Relaxed structures: P212121 Ag2SiO3(011) on P42/mnm CoF2(100)

1 cell of Ag2SiO3(011) on 4 of CoF2(100), with [100] along [010]; the film is strained by +4.5% and +1.8% in the plane and −4.0% along its normal. The learned potential PET-MAD placed the film on the substrate, for up to three pairs of terminations. DFT then relaxed up to 6 Å on each side of the interface, with the rest of the substrate held and the rest of the film rigid, and the same atoms of each slab alone.

The interface (32 Ag, 32 Co, 64 F, 48 O and 16 Si atoms), relaxed in r2SCAN+rVV10:
192
Lattice="0 4.6316 0 -12.7155 0 0 0 0 53.76" pbc="T T F"
F -9.539 1.695 6.984
F -6.36 1.695 6.984
F -3.182 1.695 6.984
F -0.003 1.695 6.984
Co -11.128 2.273 7.939
Co -7.949 2.273 7.939
Co -4.77 2.273 7.939
Co -1.591 2.273 7.939
F -9.537 3.332 8.816
F -6.358 3.332 8.816
F -3.179 3.332 8.816
F 0 3.332 8.816
F -11.127 0.962 9.436
F -7.948 0.962 9.436
F -4.769 0.962 9.436
F -1.59 0.962 9.436
Co -9.537 0.003 10.316
Co -6.358 0.003 10.316
Co -3.179 0.003 10.316
Co -0.001 0.003 10.316
F -11.127 3.704 11.216
F -7.948 3.704 11.216
F -4.77 3.704 11.216
F -1.591 3.704 11.216
F -9.536 1.393 11.752
F -6.358 1.393 11.752
F -3.179 1.393 11.752
F 0 1.393 11.752
Co -11.126 2.316 12.657
Co -7.947 2.316 12.657
Co -4.768 2.316 12.657
Co -1.589 2.316 12.657
F -9.537 3.226 13.568
F -6.358 3.226 13.568
F -3.179 3.226 13.568
F 0 3.226 13.568
F -11.126 0.91 14.063
F -7.947 0.91 14.063
F -4.768 0.91 14.063
F -1.589 0.91 14.063
Co -9.537 0 14.973
Co -6.358 0 14.973
Co -3.179 0 14.973
Co 0 0 14.973
F -11.126 3.721 15.883
F -7.947 3.721 15.883
F -4.768 3.721 15.883
F -1.589 3.721 15.883
F -9.537 1.405 16.379
F -6.358 1.405 16.379
F -3.179 1.405 16.379
F 0 1.405 16.379
Co -11.126 2.316 17.289
Co -7.947 2.316 17.289
Co -4.768 2.316 17.289
Co -1.589 2.316 17.289
F -9.537 3.226 18.199
F -6.358 3.226 18.199
F -3.179 3.226 18.199
F 0 3.226 18.199
F -11.126 0.91 18.694
F -7.947 0.91 18.694
F -4.768 0.91 18.694
F -1.589 0.91 18.694
Co -9.537 0 19.605
Co -6.358 0 19.605
Co -3.179 0 19.605
Co 0 0 19.605
F -11.125 3.699 20.473
F -7.931 3.691 20.495
F -4.785 3.679 20.483
F -1.586 3.688 20.486
F -3.186 1.313 21.117
F -9.521 1.353 21.085
F -6.36 1.357 21.097
F -0.01 1.387 21.051
Co -11.143 2.345 21.927
Co -4.801 2.308 21.942
Co -7.918 2.346 21.967
Co -1.558 2.341 21.959
F -9.526 3.292 22.717
F -3.216 3.282 22.659
F -12.691 3.356 22.804
F -6.327 3.335 22.888
F -11.166 1.088 23.449
F -7.93 1.03 23.481
F -1.6 0.998 23.455
F -4.755 1.092 23.592
Co -9.583 0.036 24.116
Co -3.156 4.592 24.093
Co -0.018 0.012 24.447
Co -6.381 4.618 24.506
F -1.719 3.478 24.832
F -8.08 3.682 25.055
F -11.015 3.883 25.111
F -4.609 3.723 25.15
Ag -8.739 1.577 26.148
Ag -3.924 1.573 26.098
O -6.596 1.119 26.195
O -0.345 0.77 26.258
O -10.643 2.019 26.866
Ag -1.918 4.013 27.085
Si -12.007 1.347 27.338
Ag -9.396 3.766 27.669
Si -6.423 0.867 27.792
O -5.097 4.546 27.889
O -3.363 2.594 28.062
O -0.126 2.468 28.249
O -11.537 0.151 28.391
O -7.728 0.299 28.589
O -5.986 2.221 28.613
Si -4.697 3.229 28.76
Ag -2.28 1.037 29.217
Si -12.206 3.586 29.287
Ag -9.359 1.642 29.628
O -0.726 4.301 30.083
O -11.103 2.908 30.235
O -4.456 3.61 30.297
Ag -7.499 3.677 30.562
Ag -2.219 3.074 31.023
Ag -5.31 0.782 31.076
Ag -12.675 1.315 31.424
O -9.013 0.745 31.851
O -6.679 2.152 32.1
O -3.231 1.591 32.161
Ag -10.641 4.006 32.332
Si -7.953 1.439 32.837
Ag -5.01 3.426 33.099
O -12.218 2.649 33.178
O -1.511 4.441 33.205
Si -2.644 0.979 33.521
O -8.718 2.615 33.711
O -7.344 0.3 33.867
Si -0.694 3.296 34.079
O -3.851 0.308 34.397
O -1.827 2.124 34.404
Ag -11.077 1.096 34.501
Si -8.101 3.75 34.741
Ag -5.426 1.673 35.26
O -0.073 3.937 35.417
O -9.367 4.444 35.495
O -7.035 3.081 35.733
Ag -3.37 3.635 36.163
Ag -10.728 3.074 36.517
Ag -1.104 0.782 36.569
Ag -8.469 1.315 36.918
O -4.807 0.745 37.345
O -2.472 2.152 37.594
O -11.741 1.591 37.655
Ag -6.434 4.006 37.826
Si -3.747 1.439 38.331
Ag -0.803 3.426 38.593
O -8.011 2.649 38.672
O -10.02 4.441 38.699
Si -11.153 0.979 39.015
O -4.511 2.615 39.204
O -3.138 0.3 39.36
Si -9.203 3.296 39.573
O -12.36 0.308 39.891
O -10.337 2.124 39.898
Ag -6.871 1.096 39.995
Si -3.895 3.75 40.235
Ag -1.219 1.673 40.754
O -8.582 3.937 40.911
O -5.161 4.444 40.989
O -2.829 3.081 41.226
Ag -11.879 3.635 41.657
Ag -6.521 3.074 42.011
Ag -9.613 0.782 42.063
Ag -4.333 1.311 42.452
O -0.712 0.769 42.927
O -11.06 2.097 43.014
O -7.569 1.579 43.141
Ag -2.333 4.022 43.405
Si -12.269 1.393 43.852
Ag -9.385 3.382 43.993
O -3.943 2.653 44.208
O -5.963 4.344 44.247
Si -7.048 0.921 44.507
O -11.584 0.229 44.789
O -0.193 2.569 44.817
Si -5.146 3.217 45.161
Ag -2.291 1.494 45.332
O -8.301 0.325 45.377
O -6.268 2.026 45.441
Si -12.255 3.732 45.841
Ag -9.855 1.579 46.119
O -4.734 3.76 46.596
O -0.754 4.47 46.585
O -11.053 3.145 46.707
Ag -7.82 3.266 46.77
Ag -2.709 3.936 46.766

The strained slab of P212121 Ag2SiO3(011) alone (32 Ag, 48 O and 16 Si atoms), relaxed in r2SCAN+rVV10:
96
Lattice="0 4.6316 0 -12.7155 0 0 0 0 33.6" pbc="T T F"
O -0.834 0.824 6.636
Ag -3.959 0.925 6.572
Ag -9.156 1.66 6.625
O -11.13 2.1 6.711
O -7.135 1.486 6.794
Ag -1.975 3.857 7.235
Si -12.324 1.386 7.494
O -5.553 4.387 7.917
O -3.547 2.632 7.97
Ag -9.546 3.86 8.075
Si -6.684 0.935 8.213
O -11.677 0.205 8.499
O -0.266 2.502 8.566
Si -4.78 3.264 8.837
O -5.867 2.066 9.12
O -7.861 0.357 9.188
Ag -2.495 1.022 9.374
Si -12.295 3.674 9.492
Ag -9.49 1.714 9.939
O -4.238 3.919 10.2
O -0.777 4.381 10.342
O -11.12 3.065 10.409
Ag -7.499 3.634 10.912
Ag -5.314 0.771 11.337
Ag -2.223 3.062 11.284
Ag -12.679 1.303 11.685
O -9.017 0.733 12.112
O -3.235 1.579 12.422
O -6.683 2.14 12.362
Ag -10.645 3.994 12.594
Si -7.957 1.428 13.099
O -12.222 2.637 13.439
Ag -5.014 3.415 13.36
O -1.515 4.429 13.466
Si -2.648 0.967 13.783
O -8.722 2.603 13.972
O -7.348 0.289 14.128
Si -0.698 3.284 14.34
O -3.855 0.297 14.659
O -1.831 2.113 14.666
Ag -11.081 1.085 14.762
Si -8.105 3.739 15.002
Ag -5.43 1.661 15.521
O -0.077 3.926 15.678
O -9.371 4.432 15.757
O -7.039 3.07 15.994
Ag -3.374 3.623 16.424
Ag -1.108 0.771 16.831
Ag -10.732 3.062 16.778
Ag -8.473 1.303 17.179
O -4.811 0.733 17.606
O -11.745 1.579 17.916
O -2.476 2.14 17.855
Ag -6.438 3.994 18.087
Si -3.751 1.428 18.592
O -8.015 2.637 18.933
Ag -0.807 3.415 18.854
O -10.024 4.429 18.96
Si -11.157 0.967 19.276
O -4.515 2.603 19.466
O -3.141 0.289 19.622
Si -9.207 3.284 19.834
O -12.364 0.297 20.152
O -10.341 2.113 20.16
Ag -6.875 1.085 20.256
Si -3.899 3.739 20.496
Ag -1.223 1.661 21.015
O -8.586 3.926 21.172
O -5.165 4.432 21.25
O -2.833 3.07 21.488
Ag -11.883 3.623 21.918
Ag -9.617 0.771 22.325
Ag -6.525 3.062 22.272
Ag -4.337 1.3 22.713
O -0.715 0.757 23.188
O -11.063 2.086 23.275
O -7.573 1.567 23.403
Ag -2.337 4.01 23.666
Si -12.273 1.381 24.113
Ag -9.389 3.37 24.255
O -3.947 2.642 24.469
O -5.967 4.332 24.508
Si -7.052 0.909 24.769
O -11.588 0.218 25.05
O -0.197 2.557 25.078
Si -5.149 3.205 25.422
O -8.305 0.314 25.638
Ag -2.295 1.483 25.594
O -6.272 2.014 25.702
Si -12.259 3.721 26.102
Ag -9.859 1.567 26.381
O -0.758 4.458 26.847
O -4.738 3.748 26.857
O -11.056 3.133 26.969
Ag -7.824 3.254 27.031
Ag -2.713 3.924 27.028

The interface (32 Ag, 32 Co, 64 F, 48 O and 16 Si atoms), relaxed in r2SCAN+rVV10:
192
Lattice="0 4.6316 0 -12.7155 0 0 0 0 53.76" pbc="T T F"
F -9.539 1.695 6.671
F -6.36 1.695 6.671
F -3.182 1.695 6.671
F -0.003 1.695 6.671
Co -11.128 2.273 7.627
Co -7.949 2.273 7.627
Co -4.77 2.273 7.627
Co -1.591 2.273 7.627
F -9.537 3.332 8.504
F -6.358 3.332 8.504
F -3.179 3.332 8.504
F 0 3.332 8.504
F -11.127 0.962 9.123
F -7.948 0.962 9.123
F -4.769 0.962 9.123
F -1.59 0.962 9.123
Co -9.537 0.003 10.004
Co -6.358 0.003 10.004
Co -3.179 0.003 10.004
Co -0.001 0.003 10.004
F -11.127 3.704 10.903
F -7.948 3.704 10.903
F -4.77 3.704 10.903
F -1.591 3.704 10.903
F -9.536 1.393 11.439
F -6.358 1.393 11.439
F -3.179 1.393 11.439
F 0 1.393 11.439
Co -11.126 2.316 12.345
Co -7.947 2.316 12.345
Co -4.768 2.316 12.345
Co -1.589 2.316 12.345
F -9.537 3.226 13.255
F -6.358 3.226 13.255
F -3.179 3.226 13.255
F 0 3.226 13.255
F -11.126 0.91 13.75
F -7.947 0.91 13.75
F -4.768 0.91 13.75
F -1.589 0.91 13.75
Co -9.537 0 14.661
Co -6.358 0 14.661
Co -3.179 0 14.661
Co 0 0 14.661
F -11.126 3.721 15.571
F -7.947 3.721 15.571
F -4.768 3.721 15.571
F -1.589 3.721 15.571
F -9.537 1.405 16.066
F -6.358 1.405 16.066
F -3.179 1.405 16.066
F 0 1.405 16.066
Co -11.126 2.316 16.977
Co -7.947 2.316 16.977
Co -4.768 2.316 16.977
Co -1.589 2.316 16.977
F -9.537 3.226 17.887
F -6.358 3.226 17.887
F -3.179 3.226 17.887
F 0 3.226 17.887
F -11.126 0.91 18.382
F -7.947 0.91 18.382
F -4.768 0.91 18.382
F -1.589 0.91 18.382
Co -9.537 0 19.292
Co -6.358 0 19.292
Co -3.179 0 19.292
Co 0 0 19.292
F -7.956 3.676 20.136
F -4.78 3.676 20.141
F -11.135 3.683 20.168
F -1.567 3.674 20.164
F -12.708 1.345 20.807
F -9.548 1.335 20.803
F -3.178 1.325 20.792
F -6.369 1.363 20.769
Co -11.133 2.348 21.65
Co -7.947 2.347 21.627
Co -1.573 2.316 21.639
Co -4.812 2.357 21.634
F -3.173 3.336 22.287
F -9.539 3.355 22.385
F -6.423 3.411 22.406
F -12.703 3.349 22.513
F -4.761 1.001 23.125
F -1.601 1.016 23.233
F -7.945 1.145 23.247
F -11.151 1.118 23.256
Co -3.254 4.539 23.848
Co -9.503 0.043 23.871
Co -6.351 0.025 24.084
Co -0.011 0.015 24.086
F -4.8 3.387 24.369
F -1.77 3.442 24.483
F -10.98 3.695 24.664
F -8.016 3.753 24.753
Ag -3.458 1.944 25.53
Ag -12.699 2.413 25.538
O -6.009 0.855 25.899
O -0.192 0.228 26.122
O -3.554 4.413 26.436
Ag -7.704 2.248 26.564
Si -5.022 0.224 27.018
O -11.174 1.759 27.401
Ag -2.002 3.087 27.492
Si -12.394 0.675 27.603
O -9.217 3.577 27.602
O -5.819 3.643 27.786
O -4.622 1.351 28.164
Si -10.514 2.962 28.328
O -0.934 1.339 28.433
O -11.775 4.056 28.446
Ag -8.158 0.514 28.693
Si -5.369 2.579 28.964
Ag -2.711 0.137 29.49
O -6.685 1.927 29.678
O -10.197 2.425 29.808
O -4.348 3.3 29.967
Ag -0.642 2.678 30.271
Ag -8.123 3.219 30.736
Ag -11.214 0.879 30.789
Ag -5.864 0.347 31.138
O -2.202 0.917 31.564
O -12.583 4.141 31.814
O -9.136 0.071 31.875
Ag -3.83 2.287 32.046
Si -1.142 0.222 32.551
Ag -10.914 2.867 32.812
O -7.415 1.853 32.918
O -5.407 3.644 32.892
Si -8.549 0.683 33.235
O -1.907 3.678 33.424
O -0.533 1.361 33.58
Si -6.599 2.997 33.792
O -9.755 1.353 34.111
O -7.732 4.169 34.118
Ag -4.266 0.565 34.215
Si -1.29 2.543 34.455
Ag -11.33 4.62 34.974
O -5.977 2.356 35.13
O -2.556 1.849 35.209
O -0.224 3.212 35.446
Ag -9.274 2.658 35.877
Ag -3.917 3.219 36.23
Ag -7.008 0.879 36.283
Ag -1.658 0.347 36.631
O -10.711 0.917 37.058
O -8.377 4.141 37.308
O -4.929 0.071 37.369
Ag -12.339 2.287 37.54
Si -9.651 0.222 38.045
Ag -6.708 2.867 38.306
O -3.209 1.853 38.412
O -1.2 3.644 38.386
Si -4.342 0.683 38.729
O -10.416 3.678 38.918
O -9.042 1.361 39.074
Si -2.392 2.997 39.286
O -5.549 1.353 39.605
O -3.526 4.169 39.612
Ag -0.06 0.565 39.708
Si -9.799 2.543 39.948
Ag -7.124 4.62 40.467
O -1.771 2.356 40.624
O -11.065 1.849 40.703
O -8.733 3.212 40.94
Ag -5.068 2.658 41.37
Ag -12.426 3.219 41.724
Ag -2.802 0.879 41.777
Ag -10.316 0.405 42.273
O -6.638 1.001 42.534
O -0.67 0.163 42.786
O -4.282 4.228 42.762
Ag -8.31 2.386 43.074
Si -5.553 0.308 43.486
Ag -2.579 2.916 43.688
O -11.846 1.936 44.086
O -9.887 3.738 44.076
Si -0.312 0.769 44.237
O -6.313 3.752 44.364
O -4.957 1.452 44.52
O -1.624 1.356 44.976
Si -11.133 3.125 44.977
Ag -8.448 0.508 45.111
O -12.3 4.273 45.189
Si -5.744 2.598 45.415
Ag -3.091 0.014 45.797
O -7.029 1.921 46.144
O -4.681 3.271 46.441
O -10.639 2.729 46.458
Ag -10.603 0.563 46.842
Ag -5.968 0.276 47.074

The strained slab of P212121 Ag2SiO3(011) alone (32 Ag, 48 O and 16 Si atoms), relaxed in r2SCAN+rVV10:
96
Lattice="0 4.6316 0 -12.7155 0 0 0 0 35.84" pbc="T T F"
Ag -5.006 2.6 7.095
Ag -0.364 2.858 7.342
O -0.334 0.389 7.723
O -6.298 0.957 7.724
O -3.952 4.251 8.038
Ag -7.883 2.337 8.389
Si -5.242 0.291 8.763
O -11.398 1.934 9.003
Ag -2.543 2.81 9.058
Si -12.57 0.789 9.208
O -9.37 3.669 9.205
O -6.034 3.78 9.656
O -4.687 1.452 9.81
Si -10.676 3.07 9.948
O -1.107 1.407 10.091
O -11.865 4.228 10.101
Ag -8.437 0.617 10.499
Si -5.441 2.638 10.695
Ag -2.678 0.06 11.097
O -6.715 1.929 11.417
O -10.305 2.463 11.395
O -4.353 3.332 11.643
Ag -0.704 2.684 11.926
Ag -8.184 3.222 12.398
Ag -11.276 0.882 12.45
Ag -5.925 0.349 12.799
O -2.264 0.92 13.226
O -9.197 0.074 13.536
O -12.645 4.144 13.475
Ag -3.891 2.29 13.707
Si -1.203 0.225 14.212
Ag -10.976 2.869 14.474
O -7.477 1.855 14.58
O -5.468 3.647 14.553
Si -8.61 0.686 14.896
O -1.968 3.681 15.085
O -0.594 1.364 15.241
Si -6.66 3 15.454
O -9.817 1.356 15.772
O -7.793 4.172 15.779
Ag -4.328 0.568 15.876
Si -1.351 2.546 16.116
Ag -11.392 4.623 16.635
O -6.039 2.359 16.792
O -2.618 1.852 16.87
O -0.286 3.215 17.107
Ag -9.336 2.661 17.538
Ag -7.07 0.882 17.944
Ag -3.978 3.222 17.891
Ag -1.719 0.349 18.293
O -10.773 0.92 18.72
O -4.991 0.074 19.03
O -8.438 4.144 18.969
Ag -12.4 2.29 19.201
Si -9.713 0.225 19.706
Ag -6.769 2.869 19.968
O -1.262 3.647 20.047
O -3.271 1.855 20.073
Si -4.404 0.686 20.39
O -10.477 3.681 20.579
O -9.103 1.364 20.735
Si -2.454 3 20.947
O -5.61 1.356 21.266
O -3.587 4.172 21.273
Ag -0.122 0.568 21.37
Si -9.861 2.546 21.61
Ag -7.185 4.623 22.128
O -1.832 2.359 22.285
O -11.127 1.852 22.364
O -8.795 3.215 22.601
Ag -5.13 2.661 23.032
Ag -2.863 0.882 23.438
Ag -12.488 3.222 23.385
Ag -10.377 0.408 23.934
O -6.7 1.003 24.196
O -0.732 0.165 24.447
O -4.343 4.231 24.423
Ag -8.371 2.389 24.735
Si -5.615 0.311 25.147
Ag -2.641 2.918 25.349
O -11.908 1.939 25.747
O -9.949 3.74 25.737
Si -0.374 0.772 25.898
O -6.375 3.755 26.025
O -5.018 1.455 26.181
O -1.686 1.359 26.637
Si -11.195 3.128 26.639
Ag -8.509 0.511 26.773
O -12.361 4.276 26.851
Si -5.806 2.6 27.076
Ag -3.153 0.017 27.458
O -7.091 1.924 27.805
O -10.701 2.731 28.119
O -4.742 3.274 28.103
Ag -10.664 0.566 28.503
Ag -6.029 0.279 28.735

The interface (32 Ag, 32 Co, 64 F, 48 O and 16 Si atoms), relaxed in r2SCAN+rVV10:
192
Lattice="0 4.6316 0 -12.7155 0 0 0 0 56" pbc="T T F"
F -9.539 1.695 7.024
F -6.36 1.695 7.024
F -3.182 1.695 7.024
F -0.003 1.695 7.024
Co -11.128 2.273 7.979
Co -7.949 2.273 7.979
Co -4.77 2.273 7.979
Co -1.591 2.273 7.979
F -9.537 3.332 8.856
F -6.358 3.332 8.856
F -3.179 3.332 8.856
F 0 3.332 8.856
F -11.127 0.962 9.476
F -7.948 0.962 9.476
F -4.769 0.962 9.476
F -1.59 0.962 9.476
Co -9.537 0.003 10.357
Co -6.358 0.003 10.357
Co -3.179 0.003 10.357
Co -0.001 0.003 10.357
F -11.127 3.704 11.255
F -7.948 3.704 11.255
F -4.77 3.704 11.255
F -1.591 3.704 11.255
F -9.536 1.393 11.792
F -6.358 1.393 11.792
F -3.179 1.393 11.792
F 0 1.393 11.792
Co -11.126 2.316 12.697
Co -7.947 2.316 12.697
Co -4.768 2.316 12.697
Co -1.589 2.316 12.697
F -9.537 3.226 13.608
F -6.358 3.226 13.608
F -3.179 3.226 13.608
F 0 3.226 13.608
F -11.126 0.91 14.103
F -7.947 0.91 14.103
F -4.768 0.91 14.103
F -1.589 0.91 14.103
Co -9.537 0 15.013
Co -6.358 0 15.013
Co -3.179 0 15.013
Co 0 0 15.013
F -11.126 3.721 15.923
F -7.947 3.721 15.923
F -4.768 3.721 15.923
F -1.589 3.721 15.923
F -9.537 1.405 16.419
F -6.358 1.405 16.419
F -3.179 1.405 16.419
F 0 1.405 16.419
Co -11.126 2.316 17.329
Co -7.947 2.316 17.329
Co -4.768 2.316 17.329
Co -1.589 2.316 17.329
F -9.537 3.226 18.239
F -6.358 3.226 18.239
F -3.179 3.226 18.239
F 0 3.226 18.239
F -11.126 0.91 18.735
F -7.947 0.91 18.735
F -4.768 0.91 18.735
F -1.589 0.91 18.735
Co -9.537 0 19.645
Co -6.358 0 19.645
Co -3.179 0 19.645
Co 0 0 19.645
F -11.122 3.714 20.545
F -7.945 3.703 20.544
F -4.768 3.706 20.547
F -1.59 3.707 20.541
F -9.527 1.375 21.112
F -6.346 1.368 21.12
F -3.181 1.39 21.094
F -0.002 1.388 21.094
Co -11.128 2.338 21.985
Co -7.932 2.323 21.991
Co -4.751 2.334 22.002
Co -1.595 2.328 21.993
F -9.516 3.288 22.849
F -0.011 3.301 22.841
F -6.346 3.301 22.853
F -3.168 3.303 22.877
F -11.135 1.046 23.494
F -4.721 1.047 23.533
F -1.603 1.026 23.506
F -7.919 1.041 23.551
Co -9.529 0.008 24.316
Co -6.293 0.007 24.347
Co -3.163 4.574 24.44
Co -0.019 4.62 24.352
F -7.881 3.832 25.227
F -11.127 3.878 25.17
F -4.779 3.915 25.305
F -1.557 3.997 25.359
Ag -6.976 2.566 27.031
Ag -9.673 4.188 27.179
O -11.061 2.562 27.762
O -8.706 1.285 28
O -5.369 1.525 28.002
Ag -12.7 3.848 28.326
Si -10.007 1.897 28.792
O -3.601 3.377 28.955
Ag -6.825 4.573 29.008
O -1.512 0.484 29.06
Si -4.691 2.208 29.3
O -10.762 0.706 29.633
O -9.427 3.031 29.841
Si -2.778 4.486 29.851
O -3.883 1.058 30.178
O -5.885 2.852 30.247
Ag -0.635 2.124 30.428
Si -10.213 4.206 30.708
Ag -7.506 1.587 31.114
O -2.273 3.836 31.254
O -11.5 3.502 31.406
O -9.16 0.288 31.682
Ag -5.502 4.237 31.962
Ag -0.266 0.152 32.397
Ag -3.357 2.444 32.449
Ag -10.722 1.911 32.798
O -7.061 2.482 33.225
O -4.726 1.075 33.474
O -1.279 1.636 33.535
Ag -8.688 3.852 33.706
Si -6 1.787 34.211
Ag -3.057 4.431 34.473
O -10.265 0.577 34.552
O -12.274 3.417 34.578
Si -0.692 2.248 34.895
O -6.765 0.611 35.084
O -5.391 2.926 35.24
Si -11.457 4.562 35.453
O -12.59 1.102 35.778
O -1.898 2.918 35.771
Ag -9.125 2.13 35.875
Si -6.148 4.108 36.115
Ag -3.473 1.554 36.634
O -10.836 3.921 36.791
O -7.414 3.414 36.869
O -5.083 0.145 37.106
Ag -1.417 4.223 37.537
Ag -8.775 0.152 37.89
Ag -11.867 2.444 37.943
Ag -6.516 1.911 38.292
O -2.854 2.482 38.718
O -0.52 1.075 38.968
O -9.788 1.636 39.029
Ag -4.482 3.852 39.2
Si -1.794 1.787 39.705
O -6.059 0.577 40.046
Ag -11.566 4.431 39.967
O -8.068 3.417 40.072
Si -9.201 2.248 40.389
O -2.559 0.611 40.578
O -1.185 2.926 40.734
Si -7.251 4.562 40.946
O -8.384 1.102 41.272
O -10.407 2.918 41.265
Ag -4.919 2.13 41.368
Si -1.942 4.108 41.609
Ag -11.982 1.554 42.127
O -6.629 3.921 42.284
O -3.208 3.414 42.363
O -0.876 0.145 42.6
Ag -9.927 4.223 43.031
Ag -4.569 0.152 43.384
Ag -7.66 2.444 43.437
Ag -2.45 1.905 43.806
O -11.483 2.442 44.369
O -9.116 1.127 44.47
O -5.711 1.543 44.509
Ag -0.424 3.76 44.718
Si -10.298 1.867 45.288
O -2.076 0.418 45.404
Ag -7.25 4.436 45.383
O -4.006 3.336 45.517
Si -5.118 2.175 45.888
O -9.672 3.064 46.239
O -10.938 0.754 46.367
Si -3.243 4.482 46.431
Ag -0.521 1.583 46.488
O -4.33 1.024 46.731
O -6.298 2.875 46.733
Si -10.236 4.199 47.288
Ag -7.598 1.505 47.577
O -2.638 3.888 47.778
Ag -0.665 3.772 48.034
O -9.058 0.149 48.235
O -11.365 3.581 48.287
Ag -10.201 1.869 48.962

The strained slab of P212121 Ag2SiO3(011) alone (32 Ag, 48 O and 16 Si atoms), relaxed in r2SCAN+rVV10:
96
Lattice="0 4.6316 0 -12.7155 0 0 0 0 35.84" pbc="T T F"
Ag -10.444 4.212 6.855
O -9.289 1.295 7.558
O -11.583 2.493 7.628
Ag -7.268 1.495 7.793
O -5.297 1.585 8.048
Ag -0.315 3.859 8.288
Si -10.405 1.912 8.567
O -1.64 0.576 9.116
O -3.599 3.337 9.111
Ag -7.393 3.946 9.338
Si -4.694 2.168 9.406
O -9.704 3.095 9.493
O -10.973 0.776 9.604
Si -2.819 4.492 9.959
O -3.943 1.013 10.32
O -5.87 2.737 10.419
Ag -0.701 2.147 10.47
Si -10.355 4.208 10.555
Ag -7.521 1.458 11.114
O -2.238 3.872 11.343
O -11.542 3.468 11.369
O -9.175 0.15 11.483
Ag -5.502 4.209 12.035
Ag -0.275 0.158 12.396
Ag -3.367 2.449 12.449
Ag -10.732 1.917 12.797
O -7.07 2.487 13.224
O -4.735 1.08 13.474
O -1.288 1.641 13.534
Ag -8.698 3.857 13.706
Si -6.01 1.792 14.211
Ag -3.067 4.437 14.472
O -10.275 0.583 14.551
O -12.283 3.423 14.578
Si -0.701 2.253 14.895
O -6.774 0.617 15.084
O -5.401 2.931 15.24
Si -11.467 4.568 15.452
O -12.6 1.107 15.778
O -1.907 2.923 15.771
Ag -9.134 2.135 15.874
Si -6.158 4.113 16.114
Ag -3.482 1.559 16.633
O -10.845 3.926 16.79
O -7.424 3.42 16.869
O -5.092 0.15 17.106
Ag -1.427 4.228 17.536
Ag -8.785 0.158 17.89
Ag -11.876 2.449 17.943
Ag -6.526 1.917 18.291
O -2.864 2.487 18.718
O -0.529 1.08 18.967
O -9.797 1.641 19.028
Ag -4.491 3.857 19.2
Si -1.803 1.792 19.704
O -6.068 0.583 20.045
Ag -11.576 4.437 19.966
O -8.077 3.423 20.072
Si -9.21 2.253 20.388
O -2.568 0.617 20.578
O -1.194 2.931 20.734
Si -7.26 4.568 20.946
O -8.393 1.107 21.271
O -10.417 2.923 21.264
Ag -4.928 2.135 21.368
Si -1.951 4.113 21.608
Ag -11.992 1.559 22.127
O -6.639 3.926 22.284
O -3.218 3.42 22.362
O -0.886 0.15 22.6
Ag -9.936 4.228 23.03
Ag -4.578 0.158 23.384
Ag -7.67 2.449 23.436
Ag -2.459 1.911 23.805
O -11.492 2.447 24.368
O -9.126 1.133 24.469
O -5.72 1.548 24.509
Ag -0.433 3.765 24.717
Si -10.307 1.873 25.287
O -2.086 0.423 25.403
Ag -7.26 4.441 25.383
O -4.016 3.341 25.516
Si -5.128 2.18 25.887
O -9.681 3.07 26.238
O -10.947 0.759 26.367
Si -3.252 4.487 26.431
Ag -0.53 1.589 26.488
O -4.34 1.029 26.731
O -6.308 2.88 26.733
Si -10.245 4.205 27.287
Ag -7.607 1.511 27.576
O -2.648 3.893 27.778
Ag -0.675 3.777 28.034
O -9.068 0.155 28.235
O -11.374 3.586 28.287
Ag -10.211 1.874 28.962
